Relaxed structures: I41/amd HfSiO4(101) on F-43m BP(110)

1 cell of HfSiO4(101) on 2 of BP(110), with [1-1-1] along [1-1-2]; the film is strained by +2.2% and −2.4% in the plane and −0.2% along its normal. The learned potential PET-MAD placed the film on the substrate, for up to three pairs of terminations. DFT then relaxed up to 6 Å on each side of the interface, with the rest of the substrate held and the rest of the film rigid, and the same atoms of each slab alone.

The interface (28 B, 10 Hf, 40 O, 28 P and 10 Si atoms), relaxed in r2SCAN+rVV10:
116
Lattice="3.201 4.527 0 -3.201 4.527 0 0 0 57.6" pbc="T T F"
P 0.001 1.087 7.042
P 0 5.614 7.042
B -1.6 6.556 7.513
B 1.602 6.556 7.513
B 0 0.004 8.761
P -1.6 3.427 8.783
P 1.601 3.427 8.783
B 0 4.531 8.761
P 0.001 1.128 10.381
B -1.6 2.262 10.394
P 0.001 5.655 10.381
B -1.599 6.789 10.394
B 0 0 11.987
P -1.601 3.395 11.987
P 1.6 3.395 11.987
B 0 4.527 11.987
P 0 1.132 13.588
B -1.601 2.263 13.588
B 1.601 2.264 13.588
P 0 5.659 13.588
B 0 0 15.188
P -1.601 3.395 15.188
P 1.6 3.395 15.188
B 0 4.527 15.188
P 0 1.132 16.789
B -1.601 2.264 16.789
B 1.601 2.264 16.789
P 0 5.659 16.789
B 0 0 18.389
P -1.601 3.395 18.389
P 1.6 3.395 18.389
B 0 4.527 18.389
P 0 1.132 19.99
B -1.601 2.263 19.99
B 1.601 2.264 19.99
P 0 5.659 19.99
B 0 0 21.59
P -1.601 3.395 21.59
P 1.6 3.395 21.59
B 0 4.527 21.59
P 0.001 1.133 23.211
B 1.6 2.27 23.185
P -0.006 5.662 23.189
B 1.596 6.787 23.187
P -1.608 3.382 24.788
P 1.601 3.4 24.786
B -3.198 4.528 24.832
B -0.01 4.508 24.776
B 1.586 2.282 26.368
P -0.024 5.673 26.397
B 1.59 6.761 26.366
P 0.015 1.137 26.469
B 0.035 4.254 27.675
P -1.607 3.298 28.012
P 1.641 3.345 28.057
B -3.164 4.543 28.113
O 0.062 0.763 29.549
O -0.67 5.704 30.1
Hf 1.25 5.997 30.074
O 1.24 3.966 30.569
Si -1.956 4.991 30.732
O -1.888 3.357 30.971
Si 1.244 4.116 32.132
O 1.347 5.754 32.198
O -2.152 5.374 32.325
O -0.788 7.84 32.903
O 0.021 3.469 32.963
Hf -1.979 3.074 33.18
Hf 1.205 2.03 34.205
O -0.799 1.764 34.583
O 0.016 6.226 34.553
O -2.006 4.358 34.816
O 1.247 3.871 35.332
Si 1.219 5.496 35.355
Si -1.98 4.524 36.435
O -2.009 6.149 36.459
O 1.217 5.7 36.958
O -0.793 3.757 37.235
O 0.043 8.309 37.262
Hf 1.223 3.464 37.559
Hf 1.218 6.987 38.635
O -0.804 6.667 38.932
O 0.032 2.162 38.96
O 1.225 4.749 39.237
O -1.954 4.3 39.736
Si -1.982 5.925 39.76
Si 1.221 4.953 40.84
O 1.192 6.578 40.864
O -1.984 6.13 41.363
O 2.408 4.186 41.639
O 0.043 4.211 41.667
Hf -1.978 3.893 41.964
Hf 1.218 2.889 43.04
O -0.804 2.569 43.336
O 0.032 7.118 43.364
O -1.976 5.178 43.641
O 1.247 4.729 44.141
Si 1.219 6.354 44.164
Si -1.98 5.382 45.244
O 1.192 2.48 45.268
O 1.217 6.559 45.767
O 0.033 0.084 46.029
O -0.785 4.621 46.024
Hf 1.223 4.345 46.397
Hf -1.981 3.257 47.423
O 0.026 3.041 47.741
O -0.789 7.563 47.736
O 1.223 5.602 48.162
O -1.981 5.185 48.38
Si 1.22 2.321 48.554
O -1.982 2.929 49.754
Si 1.223 5.788 49.833
O 1.225 2.405 50.124
Hf -1.977 4.881 50.389
O -0.041 5.174 50.605
O 2.488 5.177 50.605

The strained slab of I41/amd HfSiO4(101) alone (10 Hf, 40 O and 10 Si atoms), relaxed in r2SCAN+rVV10:
60
Lattice="3.201 4.527 0 -3.201 4.527 0 0 0 34.56" pbc="T T F"
O -0.058 1.182 6.96
O -0.729 5.715 6.966
Hf 1.208 6.017 7.188
O 1.204 3.965 7.464
Si -1.994 5.105 7.748
O -1.992 3.437 7.833
Si 1.208 4.051 9.036
O 1.211 5.715 9.198
O -1.998 5.306 9.41
O -0.799 7.86 9.848
O 0.012 3.344 9.856
Hf -1.995 3.105 10.164
Hf 1.204 2.024 11.19
O -0.808 1.755 11.552
O 0.01 6.265 11.556
O -1.999 4.352 11.806
O 1.235 3.879 12.315
Si 1.207 5.504 12.339
Si -1.992 4.532 13.419
O -2.021 6.157 13.443
O 1.205 5.709 13.942
O -0.805 3.765 14.218
O 0.031 8.317 14.246
Hf 1.211 3.472 14.543
Hf 1.206 6.995 15.619
O 0.02 2.17 15.943
O -0.816 6.675 15.916
O 1.213 4.757 16.22
O -1.966 4.308 16.72
Si -1.994 5.933 16.743
Si 1.209 4.962 17.823
O 1.18 6.586 17.847
O -1.996 6.138 18.346
O 2.396 4.194 18.623
O 0.031 4.219 18.65
Hf -1.99 3.901 18.947
Hf 1.206 2.897 20.023
O -0.816 2.577 20.32
O 0.02 7.126 20.348
O -1.988 5.186 20.625
O 1.235 4.737 21.124
Si 1.207 6.362 21.148
Si -1.992 5.39 22.228
O 1.18 2.488 22.252
O 1.205 6.567 22.751
O 0.021 0.092 23.012
O -0.797 4.629 23.008
Hf 1.211 4.353 23.38
Hf -1.992 3.265 24.407
O 0.014 3.049 24.725
O -0.801 7.571 24.72
O 1.211 5.61 25.146
O -1.993 5.193 25.363
Si 1.208 2.329 25.537
O -1.994 2.938 26.738
Si 1.211 5.796 26.817
O 1.213 2.413 27.108
Hf -1.989 4.889 27.372
O -0.053 5.182 27.588
O 2.476 5.185 27.589
